Relaxed structures from a DFT study of the reaction O-MoCl4* + N2H4 → O-MoCl3(NHNH2)* + HCl (co-reactant's ligand exchange; following O-H* + MoCl5 → O-MoCl4* + HCl; the grafted Mo is bonded to one O of the surface) on α-cristobalite SiO2(101) with 4.9 single silanols per nm²

They can include metastable forms and reference structures, such as a clean host or a free molecule. Learned potentials proposed many of the starting structures, and made any amorphous part.

A slab (Cl4H19MoN2O64Si32, net moment 1 μB), relaxed in r2SCAN+rVV10 with the first 40 atoms held:
122
Lattice="12.8567 0 0 -2.0524 12.6918 0 0 0 25" pbc="T T F"
H 7.08 2.814 6
H 3.353 5.987 6
H -0.375 9.16 6
H 8.755 12.333 6
H 1.73 0.184 6.474
H 10.859 3.357 6.474
H 7.132 6.53 6.474
H 3.405 9.703 6.474
O 5.86 1.102 7.332
O 2.133 4.275 7.332
O 11.262 7.448 7.332
O 7.535 10.621 7.332
Si 6.589 2.542 7.355
Si 2.862 5.715 7.355
Si -0.866 8.888 7.355
Si 8.264 12.061 7.355
Si 2.254 0.294 7.843
O 9.266 0.518 7.774
Si 11.383 3.467 7.843
O 5.539 3.691 7.774
Si 7.656 6.64 7.843
O 1.812 6.864 7.774
Si 3.929 9.813 7.843
O 10.942 10.037 7.774
O 0 2.816 7.898
O 9.129 5.989 7.898
O 5.402 9.162 7.898
O 1.675 12.335 7.898
Si 5.232 0.017 8.345
O 2.383 1.84 8.29
Si 1.505 3.19 8.345
O 11.512 5.013 8.29
Si 10.634 6.363 8.345
O 7.785 8.186 8.29
Si 6.907 9.536 8.345
O 4.058 11.358 8.29
O 7.806 2.577 8.414
O 4.078 5.75 8.414
O 0.351 8.923 8.414
O 9.48 12.096 8.414
Si 9.101 1.718 8.848
Si 10.777 11.242 8.844
O 10.409 2.668 8.865
Si 5.38 4.894 8.851
O 6.681 5.85 8.863
Si 1.649 8.062 8.851
O 2.949 9.022 8.866
O -0.77 12.189 8.867
O 5.256 0.633 9.842
O 1.549 3.802 9.838
O 10.649 7.007 9.825
O 6.963 10.169 9.822
O 8.867 1.125 10.328
O 1.444 7.472 10.341
O 10.557 10.693 10.347
O 5.204 4.327 10.351
O 5.501 8.51 11.24
Si 4.662 0.403 11.322
O 0.14 2.129 11.286
Si 0.921 3.548 11.299
O 9.316 5.303 11.292
Si 10.048 6.745 11.301
Si 6.316 9.909 11.271
O 1.815 11.675 11.322
O -0.104 4.743 11.642
O 5.306 11.123 11.595
O 3.647 1.596 11.699
O 9.015 7.925 11.682
Si 9.43 1.299 11.833
O 10.9 0.628 11.928
Si 5.747 4.532 11.866
Si 1.985 7.622 11.859
Si 11.079 10.848 11.862
O 7.211 3.884 12.048
O 3.465 7.016 12.013
O -0.297 10.208 11.989
O 9.59 2.855 12.224
O 2.096 9.197 12.248
O 5.865 6.092 12.264
Si 1.238 10.546 12.305
O -1.628 12.397 12.343
O 5.835 0.39 12.432
Si 12.39 1.079 12.353
O 2.088 3.562 12.419
Si 8.753 4.232 12.377
O 11.254 6.786 12.376
Si 4.99 7.443 12.353
O 7.473 9.902 12.393
O 8.428 0.53 12.839
Si 3.441 2.769 12.806
O 4.711 3.761 12.835
Si -0.326 5.884 12.775
O 0.977 6.844 12.847
Si 8.799 9.072 12.812
O 10.068 10.08 12.847
Si 5.111 12.213 12.774
O 12.476 1.771 13.814
O 5.209 8.046 13.842
O 1.369 11.129 13.846
O 8.871 4.827 13.876
H 4.949 8.954 14.043
O 4.932 11.363 14.14
H -0.539 12.537 14.141
H 9.751 5.019 14.221
O -0.69 5.187 14.195
O 3.2 2.145 14.286
O 8.665 8.48 14.305
H -0.339 4.305 14.357
H 7.86 7.998 14.519
H 12.454 1.155 14.585
H 3.961 1.752 14.739
H 4.408 11.743 14.861
N -0.451 12.54 15.16
Cl -0.552 9.384 15.318
H 1.961 0.783 15.361
H 10.709 11.549 15.43
N -1.813 12.489 15.648
Mo 1.109 10.957 15.657
Cl 4.774 0.023 16.014
Cl 2.665 9.374 16.161
H -1.75 12.521 16.663
Cl 0.328 11.389 17.781

A slab (Cl4H19MoN2O64Si32, net moment 1 μB), relaxed in r2SCAN+rVV10 with the first 40 atoms held:
122
Lattice="12.8567 0 0 -2.0524 12.6918 0 0 0 25" pbc="T T F"
H 7.08 2.814 6
H 3.353 5.987 6
H -0.375 9.16 6
H 8.755 12.333 6
H 1.73 0.184 6.474
H 10.859 3.357 6.474
H 7.132 6.53 6.474
H 3.405 9.703 6.474
O 5.86 1.102 7.332
O 2.133 4.275 7.332
O 11.262 7.448 7.332
O 7.535 10.621 7.332
Si 6.589 2.542 7.355
Si 2.862 5.715 7.355
Si -0.866 8.888 7.355
Si 8.264 12.061 7.355
Si 2.254 0.294 7.843
O 9.266 0.518 7.774
Si 11.383 3.467 7.843
O 5.539 3.691 7.774
Si 7.656 6.64 7.843
O 1.812 6.864 7.774
Si 3.929 9.813 7.843
O 10.942 10.037 7.774
O 0 2.816 7.898
O 9.129 5.989 7.898
O 5.402 9.162 7.898
O 1.675 12.335 7.898
Si 5.232 0.017 8.345
O 2.383 1.84 8.29
Si 1.505 3.19 8.345
O 11.512 5.013 8.29
Si 10.634 6.363 8.345
O 7.785 8.186 8.29
Si 6.907 9.536 8.345
O 4.058 11.358 8.29
O 7.806 2.577 8.414
O 4.078 5.75 8.414
O 0.351 8.923 8.414
O 9.48 12.096 8.414
Si 9.102 1.718 8.849
Si 10.777 11.244 8.845
O 10.409 2.669 8.864
Si 5.38 4.894 8.851
O 6.68 5.85 8.863
Si 1.649 8.062 8.851
O 2.949 9.022 8.867
O -0.768 12.187 8.867
O 5.26 0.624 9.844
O 1.556 3.807 9.834
O 10.651 7.007 9.825
O 6.95 10.169 9.825
O 8.877 1.128 10.332
O 5.201 4.322 10.348
O 1.44 7.466 10.338
O 10.551 10.714 10.355
O 0.153 2.099 11.246
Si 4.665 0.399 11.322
Si 0.915 3.529 11.285
O 9.292 5.315 11.285
Si 10.046 6.745 11.299
O 5.496 8.518 11.256
Si 6.314 9.915 11.281
O 1.833 11.664 11.345
O -0.128 4.71 11.625
O 5.309 11.129 11.624
O 3.642 1.592 11.676
O 9.027 7.936 11.68
Si 9.435 1.314 11.84
Si 5.738 4.527 11.864
Si 1.975 7.603 11.859
Si 11.072 10.862 11.87
O 10.906 0.653 11.953
O 3.462 7.012 12.012
O -0.303 10.225 11.991
O 7.201 3.878 12.051
O 9.589 2.873 12.221
O 5.861 6.088 12.257
O 2.074 9.175 12.261
Si 1.235 10.537 12.318
O 5.836 0.412 12.434
Si 12.4 1.098 12.364
O 2.075 3.549 12.413
Si 8.74 4.243 12.374
O 11.252 6.764 12.376
Si 4.985 7.438 12.356
O 7.48 9.906 12.394
O -1.635 12.405 12.382
O 8.429 0.549 12.845
Si 3.431 2.759 12.787
O 4.696 3.757 12.828
Si -0.334 5.847 12.765
O 0.974 6.8 12.834
Si 8.804 9.075 12.816
Si 5.111 12.235 12.788
O 10.074 10.083 12.858
O 12.47 1.86 13.787
O 8.855 4.843 13.871
O 5.208 8.022 13.852
O 1.359 11.102 13.866
H 4.923 8.917 14.073
H 9.734 5.036 14.219
O -0.685 5.129 14.179
O 4.918 11.413 14.168
H -0.814 12.153 14.242
O 3.193 2.113 14.26
H -0.445 4.197 14.255
O 8.666 8.471 14.304
H 7.865 7.98 14.511
H -0.009 1.452 14.605
H 3.934 1.649 14.68
H 4.389 11.797 14.881
Cl -0.315 9.049 15.245
N -0.723 12.063 15.257
H 1.923 1.255 15.502
H -1.518 11.494 15.545
Mo 1.13 10.801 15.666
N 1.109 0.703 15.78
Cl 4.618 0.006 16.075
Cl 2.843 9.382 16.152
H 1.127 0.621 16.793
Cl 0.306 11.079 17.801

A slab (Cl4H19MoN2O64Si32, net moment 1 μB), relaxed in r2SCAN+rVV10 with the first 40 atoms held:
122
Lattice="12.8567 0 0 -2.0524 12.6918 0 0 0 25" pbc="T T F"
H 7.08 2.814 6
H 3.353 5.987 6
H -0.375 9.16 6
H 8.755 12.333 6
H 1.73 0.184 6.474
H 10.859 3.357 6.474
H 7.132 6.53 6.474
H 3.405 9.703 6.474
O 5.86 1.102 7.332
O 2.133 4.275 7.332
O 11.262 7.448 7.332
O 7.535 10.621 7.332
Si 6.589 2.542 7.355
Si 2.862 5.715 7.355
Si -0.866 8.888 7.355
Si 8.264 12.061 7.355
Si 2.254 0.294 7.843
O 9.266 0.518 7.774
Si 11.383 3.467 7.843
O 5.539 3.691 7.774
Si 7.656 6.64 7.843
O 1.812 6.864 7.774
Si 3.929 9.813 7.843
O 10.942 10.037 7.774
O 0 2.816 7.898
O 9.129 5.989 7.898
O 5.402 9.162 7.898
O 1.675 12.335 7.898
Si 5.232 0.017 8.345
O 2.383 1.84 8.29
Si 1.505 3.19 8.345
O 11.512 5.013 8.29
Si 10.634 6.363 8.345
O 7.785 8.186 8.29
Si 6.907 9.536 8.345
O 4.058 11.358 8.29
O 7.806 2.577 8.414
O 4.078 5.75 8.414
O 0.351 8.923 8.414
O 9.48 12.096 8.414
Si 1.648 8.065 8.848
Si 10.775 11.24 8.848
Si 9.107 1.719 8.852
O 10.409 2.675 8.863
Si 5.379 4.892 8.854
O 6.68 5.849 8.863
O 2.951 9.02 8.869
O -0.77 12.185 8.867
O 5.237 0.63 9.841
O 1.545 3.83 9.822
O 10.679 7.007 9.822
O 6.928 10.176 9.826
O 8.924 1.145 10.349
O 1.431 7.491 10.345
O 10.537 10.675 10.34
O 5.204 4.313 10.352
O 0.19 2.09 11.236
O 9.282 5.293 11.219
O 5.521 8.486 11.241
Si 4.648 0.401 11.324
Si 0.919 3.536 11.274
Si 10.039 6.722 11.271
Si 6.299 9.908 11.285
O 1.832 11.654 11.348
O -0.141 4.704 11.627
O 9.005 7.901 11.638
O 3.616 1.578 11.702
O 5.286 11.103 11.665
Si 9.46 1.331 11.867
Si 5.721 4.511 11.877
Si 1.959 7.618 11.865
O -0.306 10.166 11.939
Si 11.069 10.822 11.858
O 10.938 0.71 12.041
O 3.441 7.021 12.022
O 7.198 3.897 12.085
O 9.582 2.89 12.27
O 5.836 6.076 12.26
Si 4.969 7.432 12.347
O 2.064 9.178 12.325
Si 1.204 10.539 12.316
O -1.612 12.366 12.305
O 5.843 0.433 12.406
Si 12.476 1.068 12.364
O 2.091 3.6 12.38
Si 8.742 4.265 12.358
O 11.215 6.736 12.384
O 7.477 9.906 12.389
O 8.438 0.543 12.835
Si 3.401 2.753 12.809
O 4.694 3.724 12.843
Si -0.35 5.841 12.761
O 0.951 6.812 12.84
Si 8.783 9.036 12.774
O 10.062 10.026 12.83
Si 5.104 12.251 12.793
O -0.218 1.785 13.817
O 8.937 4.965 13.817
O 5.022 8.106 13.82
O 1.268 11.138 13.853
H 9.825 4.904 14.194
O -0.689 5.144 14.191
H 5.884 8.314 14.198
O 8.45 8.347 14.204
O 4.87 11.516 14.216
H 0.578 1.57 14.321
O 3.029 2.156 14.261
H -0.353 4.251 14.331
H 8.757 7.447 14.352
H 3.171 9.503 14.588
H 3.64 1.605 14.768
H 4.354 12.005 14.875
H 1.846 7.726 15.135
Cl -0.49 9.174 15.202
N 2.71 9.473 15.501
Mo 0.962 10.924 15.651
N 2.53 8.07 15.806
H 3.421 9.808 16.148
Cl -0.761 12.378 16.062
Cl 2.588 12.653 16.071
H 2.05 8.049 16.704
Cl 1.19 10.249 17.845

A slab (Cl4H19MoN2O64Si32, net moment 1 μB), relaxed in r2SCAN+rVV10 with the first 40 atoms held:
122
Lattice="12.8567 0 0 -2.0524 12.6918 0 0 0 25" pbc="T T F"
H 7.08 2.814 6
H 3.353 5.987 6
H -0.375 9.16 6
H 8.755 12.333 6
H 1.73 0.184 6.474
H 10.859 3.357 6.474
H 7.132 6.53 6.474
H 3.405 9.703 6.474
O 5.86 1.102 7.332
O 2.133 4.275 7.332
O 11.262 7.448 7.332
O 7.535 10.621 7.332
Si 6.589 2.542 7.355
Si 2.862 5.715 7.355
Si -0.866 8.888 7.355
Si 8.264 12.061 7.355
Si 2.254 0.294 7.843
O 9.266 0.518 7.774
Si 11.383 3.467 7.843
O 5.539 3.691 7.774
Si 7.656 6.64 7.843
O 1.812 6.864 7.774
Si 3.929 9.813 7.843
O 10.942 10.037 7.774
O 0 2.816 7.898
O 9.129 5.989 7.898
O 5.402 9.162 7.898
O 1.675 12.335 7.898
Si 5.232 0.017 8.345
O 2.383 1.84 8.29
Si 1.505 3.19 8.345
O 11.512 5.013 8.29
Si 10.634 6.363 8.345
O 7.785 8.186 8.29
Si 6.907 9.536 8.345
O 4.058 11.358 8.29
O 7.806 2.577 8.414
O 4.078 5.75 8.414
O 0.351 8.923 8.414
O 9.48 12.096 8.414
Si 9.103 1.718 8.849
Si 5.379 4.893 8.85
Si 10.773 11.241 8.841
O 10.41 2.669 8.865
O 6.682 5.846 8.864
Si 1.651 8.066 8.851
O 2.953 9.021 8.864
O -0.773 12.187 8.869
O 5.277 0.625 9.842
O 1.524 3.792 9.85
O 10.662 6.996 9.83
O 6.966 10.175 9.82
O 8.892 1.131 10.336
O 5.187 4.315 10.343
O 1.462 7.492 10.347
O 10.508 10.687 10.334
O 5.614 8.445 11.244
Si 4.696 0.324 11.316
O 0.226 2.018 11.289
Si 0.955 3.469 11.323
O 9.377 5.23 11.275
Si 10.09 6.681 11.305
Si 6.372 9.874 11.285
O 1.896 11.581 11.278
O 3.655 1.499 11.7
O 9.038 7.827 11.727
O 5.336 11.048 11.661
Si 9.458 1.268 11.844
Si 5.767 4.475 11.847
O -0.122 4.587 11.767
O -0.259 10.143 11.817
Si 11.111 10.752 11.822
O 10.936 0.61 11.937
Si 2.03 7.626 11.859
O 7.238 3.823 11.961
O 3.52 7.031 11.973
O 9.62 2.815 12.282
O 5.886 6.023 12.284
Si 5.048 7.4 12.349
O 2.1 9.172 12.332
Si 1.229 10.527 12.312
O 5.872 0.349 12.424
Si 12.444 0.984 12.354
O 2.142 3.486 12.419
Si 8.759 4.187 12.354
O 11.309 6.7 12.366
O 7.566 9.886 12.369
O -1.624 12.282 12.393
O 8.465 0.481 12.837
Si 3.49 2.681 12.793
O 4.765 3.664 12.821
Si -0.256 5.831 12.798
O 1.064 6.748 12.803
Si 8.844 9.006 12.826
O 10.161 9.952 12.842
Si 5.137 12.173 12.808
O 8.781 4.813 13.846
O 5.271 7.996 13.842
O 1.187 11.274 13.757
O 12.598 1.545 13.878
H 12.36 2.459 14.069
H 4.885 8.845 14.089
H 9.617 5.094 14.226
O 4.965 11.391 14.206
O 3.266 2.057 14.285
O -0.509 5.175 14.27
O 8.652 8.442 14.324
H -1.297 11.868 14.278
H 7.784 8.083 14.54
H 4.036 1.664 14.73
H 2.177 0.779 14.927
H 4.377 11.739 14.895
H -0.315 5.743 15.022
Cl -0.162 8.893 15.059
N -0.976 11.748 15.243
N 1.958 0.058 15.638
Mo 1.01 10.904 15.629
Cl 2.799 9.508 15.948
H -1.701 11.529 15.916
Cl 2.72 12.612 16.152
H 1.776 0.425 16.566
Cl 0.109 10.785 17.788

A slab (Cl3H18MoN2O64Si32, net moment 1 μB), relaxed in r2SCAN+rVV10 with the first 40 atoms held:
120
Lattice="12.8567 0 0 -2.0524 12.6918 0 0 0 25" pbc="T T F"
H 7.08 2.814 6
H 3.353 5.987 6
H -0.375 9.16 6
H 8.755 12.333 6
H 1.73 0.184 6.474
H 10.859 3.357 6.474
H 7.132 6.53 6.474
H 3.405 9.703 6.474
O 5.86 1.102 7.332
O 2.133 4.275 7.332
O 11.262 7.448 7.332
O 7.535 10.621 7.332
Si 6.589 2.542 7.355
Si 2.862 5.715 7.355
Si -0.866 8.888 7.355
Si 8.264 12.061 7.355
Si 2.254 0.294 7.843
O 9.266 0.518 7.774
Si 11.383 3.467 7.843
O 5.539 3.691 7.774
Si 7.656 6.64 7.843
O 1.812 6.864 7.774
Si 3.929 9.813 7.843
O 10.942 10.037 7.774
O 0 2.816 7.898
O 9.129 5.989 7.898
O 5.402 9.162 7.898
O 1.675 12.335 7.898
Si 5.232 0.017 8.345
O 2.383 1.84 8.29
Si 1.505 3.19 8.345
O 11.512 5.013 8.29
Si 10.634 6.363 8.345
O 7.785 8.186 8.29
Si 6.907 9.536 8.345
O 4.058 11.358 8.29
O 7.806 2.577 8.414
O 4.078 5.75 8.414
O 0.351 8.923 8.414
O 9.48 12.096 8.414
Si 1.648 8.063 8.847
Si 10.777 11.243 8.838
Si 9.105 1.718 8.855
O 10.408 2.674 8.863
Si 5.378 4.892 8.857
O 6.681 5.847 8.863
O 2.951 9.018 8.867
O -0.771 12.188 8.867
O 5.253 0.649 9.832
O 1.545 3.829 9.823
O 10.662 7 9.827
O 6.954 10.143 9.841
O 8.925 1.133 10.349
O 1.422 7.478 10.338
O 10.54 10.672 10.327
O 5.187 4.336 10.36
O 0.144 2.12 11.23
Si 4.648 0.39 11.305
Si 0.915 3.542 11.275
O 9.275 5.299 11.258
Si 10.028 6.727 11.282
O 5.5 8.487 11.272
Si 6.316 9.885 11.298
O 1.824 11.649 11.259
O -0.12 4.733 11.633
O 5.321 11.1 11.649
O 3.616 1.565 11.693
O 9.006 7.921 11.651
Si -1.753 10.853 11.824
Si 9.444 1.318 11.875
Si 5.7 4.513 11.889
Si 1.964 7.639 11.851
O -0.293 10.169 11.933
O 3.43 7.004 12.002
O 10.926 0.698 12.058
O 7.178 3.893 12.062
O 9.563 2.881 12.263
O 5.807 6.068 12.319
O 2.084 9.199 12.27
Si 1.227 10.563 12.286
O -1.587 12.398 12.26
O 5.83 0.391 12.402
Si 12.463 1.08 12.357
O 2.079 3.571 12.389
Si 8.716 4.251 12.372
O 11.214 6.758 12.387
Si 4.948 7.432 12.378
O 7.475 9.858 12.433
O 8.42 0.532 12.844
Si 3.397 2.726 12.811
O 4.681 3.708 12.847
Si -0.343 5.871 12.753
O 0.931 6.876 12.845
Si 8.836 9.068 12.782
O 10.091 10.087 12.82
Si 5.095 12.223 12.795
O -0.222 1.761 13.821
O 8.858 4.912 13.848
O 1.351 11.216 13.774
O 5.111 8.046 13.867
H 4.92 8.975 14.039
H 9.743 4.935 14.232
O -0.69 5.231 14.206
O 4.873 11.429 14.186
H 0.608 1.599 14.289
O 3.027 2.119 14.259
O 8.864 8.441 14.282
H -0.256 4.41 14.459
H 8.219 7.764 14.509
H -0.035 8.189 14.663
H 11.082 8.292 14.685
H 3.655 1.599 14.786
H 4.269 11.809 14.847
N -0.874 8.652 14.983
N -0.787 9.961 15.209
H 11.134 10.349 15.317
Mo 0.76 11.141 15.536
Cl 2.556 12.686 16.094
Cl -0.796 12.632 16.285
Cl 1.726 9.463 16.695

A slab (Cl3H18MoN2O64Si32, net moment 1 μB), relaxed in r2SCAN+rVV10 with the first 40 atoms held:
120
Lattice="12.8567 0 0 -2.0524 12.6918 0 0 0 25" pbc="T T F"
H 7.08 2.814 6
H 3.353 5.987 6
H -0.375 9.16 6
H 8.755 12.333 6
H 1.73 0.184 6.474
H 10.859 3.357 6.474
H 7.132 6.53 6.474
H 3.405 9.703 6.474
O 5.86 1.102 7.332
O 2.133 4.275 7.332
O 11.262 7.448 7.332
O 7.535 10.621 7.332
Si 6.589 2.542 7.355
Si 2.862 5.715 7.355
Si -0.866 8.888 7.355
Si 8.264 12.061 7.355
Si 2.254 0.294 7.843
O 9.266 0.518 7.774
Si 11.383 3.467 7.843
O 5.539 3.691 7.774
Si 7.656 6.64 7.843
O 1.812 6.864 7.774
Si 3.929 9.813 7.843
O 10.942 10.037 7.774
O 0 2.816 7.898
O 9.129 5.989 7.898
O 5.402 9.162 7.898
O 1.675 12.335 7.898
Si 5.232 0.017 8.345
O 2.383 1.84 8.29
Si 1.505 3.19 8.345
O 11.512 5.013 8.29
Si 10.634 6.363 8.345
O 7.785 8.186 8.29
Si 6.907 9.536 8.345
O 4.058 11.358 8.29
O 7.806 2.577 8.414
O 4.078 5.75 8.414
O 0.351 8.923 8.414
O 9.48 12.096 8.414
Si 1.648 8.063 8.847
Si 10.777 11.242 8.839
Si 9.105 1.717 8.855
O 10.407 2.674 8.863
Si 5.378 4.892 8.857
O 6.681 5.847 8.863
O 2.951 9.019 8.867
O -0.771 12.188 8.867
O 5.255 0.644 9.834
O 1.539 3.832 9.824
O 10.659 7.002 9.826
O 6.958 10.147 9.839
O 8.925 1.129 10.347
O 1.425 7.474 10.334
O 10.538 10.672 10.328
O 5.188 4.333 10.359
O 0.162 2.1 11.219
Si 4.658 0.378 11.309
Si 0.919 3.53 11.278
O 9.281 5.293 11.258
Si 10.037 6.72 11.285
O 5.524 8.476 11.266
Si 6.328 9.88 11.298
O 1.844 11.634 11.27
O 3.622 1.549 11.701
O -0.13 4.7 11.661
O 9.016 7.91 11.669
O 5.324 11.086 11.658
Si 1.976 7.623 11.846
Si -1.745 10.846 11.822
Si 9.452 1.31 11.871
Si 5.708 4.504 11.887
O -0.284 10.166 11.917
O 10.934 0.69 12.048
O 3.449 6.998 11.983
O 7.185 3.88 12.055
O 9.571 2.872 12.26
O 5.821 6.057 12.322
O 2.092 9.182 12.272
Si 1.236 10.545 12.288
O -1.581 12.388 12.27
O 5.843 0.388 12.403
Si 12.471 1.071 12.351
O 2.089 3.559 12.386
Si 8.722 4.241 12.368
O 11.229 6.746 12.378
Si 4.964 7.423 12.369
O 7.488 9.858 12.43
O 8.434 0.52 12.844
Si 3.405 2.717 12.812
O 4.69 3.697 12.845
Si -0.331 5.865 12.76
O 0.964 6.835 12.833
Si 8.845 9.064 12.791
O 10.103 10.082 12.825
Si 5.104 12.217 12.798
O -0.221 1.765 13.811
O 8.861 4.896 13.847
O 1.355 11.194 13.781
O 5.123 8.039 13.859
H 4.919 8.967 14.028
H 9.748 4.934 14.223
O -0.679 5.251 14.228
O 4.88 11.43 14.194
H 0.611 1.611 14.277
O 3.035 2.116 14.263
O 8.85 8.453 14.299
H -0.271 4.413 14.47
H 8.155 7.83 14.533
H 3.656 1.585 14.786
H 4.268 11.806 14.848
H 11.061 8.193 14.915
N -0.878 8.624 14.887
H -0.06 8.074 15.112
H 11.121 10.334 15.11
N -0.803 9.925 15.157
Mo 0.734 11.106 15.53
Cl 2.526 12.637 16.124
Cl -0.835 12.608 16.223
Cl 1.655 9.407 16.712

A slab (Cl3H18MoN2O64Si32, net moment 1 μB), relaxed in r2SCAN+rVV10 with the first 40 atoms held:
120
Lattice="12.8567 0 0 -2.0524 12.6918 0 0 0 25" pbc="T T F"
H 7.08 2.814 6
H 3.353 5.987 6
H -0.375 9.16 6
H 8.755 12.333 6
H 1.73 0.184 6.474
H 10.859 3.357 6.474
H 7.132 6.53 6.474
H 3.405 9.703 6.474
O 5.86 1.102 7.332
O 2.133 4.275 7.332
O 11.262 7.448 7.332
O 7.535 10.621 7.332
Si 6.589 2.542 7.355
Si 2.862 5.715 7.355
Si -0.866 8.888 7.355
Si 8.264 12.061 7.355
Si 2.254 0.294 7.843
O 9.266 0.518 7.774
Si 11.383 3.467 7.843
O 5.539 3.691 7.774
Si 7.656 6.64 7.843
O 1.812 6.864 7.774
Si 3.929 9.813 7.843
O 10.942 10.037 7.774
O 0 2.816 7.898
O 9.129 5.989 7.898
O 5.402 9.162 7.898
O 1.675 12.335 7.898
Si 5.232 0.017 8.345
O 2.383 1.84 8.29
Si 1.505 3.19 8.345
O 11.512 5.013 8.29
Si 10.634 6.363 8.345
O 7.785 8.186 8.29
Si 6.907 9.536 8.345
O 4.058 11.358 8.29
O 7.806 2.577 8.414
O 4.078 5.75 8.414
O 0.351 8.923 8.414
O 9.48 12.096 8.414
Si 1.649 8.064 8.845
Si 10.776 11.24 8.839
Si 9.107 1.718 8.855
O 10.407 2.677 8.863
Si 5.377 4.891 8.857
O 6.68 5.846 8.864
O 2.951 9.02 8.867
O -0.772 12.187 8.867
O 5.262 0.656 9.829
O 1.526 3.839 9.823
O 10.654 7.004 9.825
O 6.95 10.155 9.835
O 1.437 7.476 10.336
O 10.538 10.653 10.323
O 8.951 1.129 10.351
O 5.178 4.327 10.357
O 0.158 2.12 11.24
O 1.84 11.643 11.237
Si 4.657 0.386 11.299
Si 0.916 3.547 11.283
O 9.271 5.316 11.274
Si 10.032 6.741 11.287
O 5.541 8.484 11.286
Si 6.333 9.897 11.3
O 3.616 1.553 11.69
O -0.123 4.72 11.686
O 9.018 7.936 11.668
O 5.32 11.097 11.659
Si 1.992 7.639 11.843
Si -1.741 10.839 11.814
Si 9.465 1.325 11.878
Si 5.706 4.492 11.883
O -0.276 10.16 11.91
O 7.183 3.865 12.035
O 3.462 7.013 11.999
O 10.943 0.709 12.098
O -1.57 12.387 12.223
O 9.58 2.892 12.251
O 5.826 6.046 12.312
O 2.112 9.201 12.259
Si 1.242 10.556 12.262
O 5.834 0.392 12.4
Si 12.492 1.069 12.366
O 2.098 3.579 12.379
Si 8.712 4.248 12.366
O 11.232 6.769 12.372
Si 4.985 7.419 12.378
O 7.506 9.903 12.415
O 8.427 0.548 12.838
Si 3.399 2.715 12.805
Si -0.326 5.902 12.766
O 0.973 6.868 12.838
Si 8.844 9.085 12.799
O 10.122 10.081 12.836
Si 5.107 12.234 12.793
O 4.693 3.684 12.851
O 1.354 11.237 13.747
O -0.144 1.713 13.842
O 8.815 4.883 13.856
O 5.17 8.009 13.876
H 4.915 8.916 14.082
H 0.759 1.682 14.19
O 2.991 2.102 14.245
H 9.693 4.952 14.245
O 4.895 11.452 14.193
O -0.665 5.325 14.255
O 8.791 8.473 14.298
H -0.245 4.502 14.523
H 8.036 7.924 14.53
H 3.578 1.512 14.748
N -0.923 8.686 14.903
H 11.268 9.447 14.891
H 4.363 11.869 14.888
H 11.583 7.768 15.142
N 0.332 8.986 15.23
H 0.878 8.131 15.329
Mo 1.267 10.7 15.522
Cl 4.578 0 16.107
Cl 2.962 9.4 16.313
Cl -0.603 11.449 16.561

A slab (Cl3H18MoN2O64Si32, net moment 1 μB), relaxed in r2SCAN+rVV10 with the first 40 atoms held:
120
Lattice="12.8567 0 0 -2.0524 12.6918 0 0 0 25" pbc="T T F"
H 7.08 2.814 6
H 3.353 5.987 6
H -0.375 9.16 6
H 8.755 12.333 6
H 1.73 0.184 6.474
H 10.859 3.357 6.474
H 7.132 6.53 6.474
H 3.405 9.703 6.474
O 5.86 1.102 7.332
O 2.133 4.275 7.332
O 11.262 7.448 7.332
O 7.535 10.621 7.332
Si 6.589 2.542 7.355
Si 2.862 5.715 7.355
Si -0.866 8.888 7.355
Si 8.264 12.061 7.355
Si 2.254 0.294 7.843
O 9.266 0.518 7.774
Si 11.383 3.467 7.843
O 5.539 3.691 7.774
Si 7.656 6.64 7.843
O 1.812 6.864 7.774
Si 3.929 9.813 7.843
O 10.942 10.037 7.774
O 0 2.816 7.898
O 9.129 5.989 7.898
O 5.402 9.162 7.898
O 1.675 12.335 7.898
Si 5.232 0.017 8.345
O 2.383 1.84 8.29
Si 1.505 3.19 8.345
O 11.512 5.013 8.29
Si 10.634 6.363 8.345
O 7.785 8.186 8.29
Si 6.907 9.536 8.345
O 4.058 11.358 8.29
O 7.806 2.577 8.414
O 4.078 5.75 8.414
O 0.351 8.923 8.414
O 9.48 12.096 8.414
Si 1.648 8.064 8.847
Si 10.777 11.242 8.839
Si 9.105 1.717 8.855
O 10.408 2.674 8.863
Si 5.378 4.892 8.856
O 6.681 5.847 8.863
O 2.951 9.019 8.867
O -0.771 12.188 8.867
O 5.255 0.644 9.834
O 1.54 3.832 9.824
O 10.659 7.002 9.826
O 6.959 10.148 9.839
O 8.924 1.129 10.347
O 1.425 7.475 10.334
O 10.538 10.673 10.328
O 5.189 4.334 10.359
O 0.165 2.098 11.219
Si 4.659 0.378 11.309
Si 0.92 3.529 11.278
O 9.284 5.291 11.258
Si 10.038 6.719 11.285
O 5.527 8.474 11.266
Si 6.33 9.879 11.298
O 1.847 11.633 11.271
O 3.622 1.547 11.702
O -0.13 4.697 11.662
O 9.016 7.908 11.67
O 5.325 11.083 11.66
Si 1.978 7.621 11.845
Si -1.744 10.845 11.822
Si 9.453 1.308 11.87
Si 5.71 4.503 11.887
O -0.282 10.165 11.915
O 10.936 0.688 12.044
O 3.451 6.998 11.98
O 7.187 3.879 12.053
Si 12.471 1.07 12.35
O 9.572 2.87 12.261
O 5.822 6.056 12.323
O 2.093 9.18 12.274
Si 1.237 10.543 12.287
O -1.58 12.387 12.272
O 5.845 0.388 12.403
O 2.091 3.559 12.385
Si 8.724 4.24 12.367
O 11.231 6.746 12.377
Si 4.965 7.421 12.369
O 7.491 9.858 12.43
O 8.436 0.518 12.844
Si 3.407 2.716 12.812
O 4.692 3.695 12.845
Si -0.33 5.864 12.76
O 0.966 6.832 12.832
Si 8.847 9.063 12.791
O 10.105 10.079 12.825
Si 5.106 12.215 12.799
O -0.223 1.763 13.81
O 8.861 4.895 13.847
O 1.355 11.192 13.781
O 5.122 8.039 13.858
H 4.918 8.967 14.026
H 9.748 4.932 14.223
O -0.678 5.252 14.23
O 4.88 11.431 14.196
H 0.606 1.605 14.28
O 3.037 2.117 14.265
O 8.851 8.453 14.3
H -0.269 4.415 14.473
H 8.158 7.828 14.533
H 3.658 1.586 14.787
H 4.268 11.808 14.849
H 11.068 8.19 14.911
N -0.872 8.624 14.886
H -0.054 8.076 15.114
H 11.121 10.332 15.107
N -0.802 9.925 15.157
Mo 0.733 11.108 15.53
Cl 2.525 12.639 16.123
Cl -0.836 12.609 16.222
Cl 1.655 9.412 16.716
